Relaxed crystal structures

VMn2 (P-3m1), relaxed in r2SCAN:
{"group": "P-3m1", "cell": {"a": 4.291, "c": 5.25}, "sites": [["Mn", "1a", 0, 0, 0], ["Mn", "1b", 0, 0, 0.5], ["Mn", "2d", "1/3", "2/3", 0.1755], ["V", "2d", "1/3", "2/3", 0.6738]]}

Mn2B (Fddd), relaxed in r2SCAN:
{"group": "Fddd", "origin": 2, "cell": {"a": 4.152, "b": 7.274, "c": 14.564}, "sites": [["Mn", "16g", 0.125, 0.125, 0.0436], ["Mn", "16f", 0.125, 0.4564, 0.125], ["B", "16g", 0.125, 0.125, 0.5003]]}

WMn2 (P63/mmc), relaxed in r2SCAN:
{"group": "P6_3/mmc", "cell": {"a": 4.839, "c": 7.79}, "sites": [["W", "4f", "1/3", "2/3", 0.0711], ["Mn", "2a", 0, 0, 0], ["Mn", "6h", 0.8267, 0.6534, 0.25]]}

Mn2B (P6222), relaxed in r2SCAN:
{"group": "P6_222", "cell": {"a": 4.173, "c": 10.928}, "sites": [["Mn", "6f", 0.5, 0, 0.1084], ["Mn", "6i", 0.1688, 0.3376, 0], ["B", "3b", 0, 0, 0.5], ["B", "3d", 0.5, 0, 0.5]]}

TiMn2 (I4/mmm), relaxed in r2SCAN:
{"group": "I4/mmm", "cell": {"a": 3.1, "c": 9.113}, "sites": [["Ti", "2a", 0, 0, 0], ["Mn", "4e", 0, 0, 0.3337]]}

TiMn2 (I4/mmm), no spin, relaxed in r2SCAN:
{"group": "I4/mmm", "cell": {"a": 2.886, "c": 8.745}, "sites": [["Ti", "2a", 0, 0, 0], ["Mn", "4e", 0, 0, 0.3246]]}
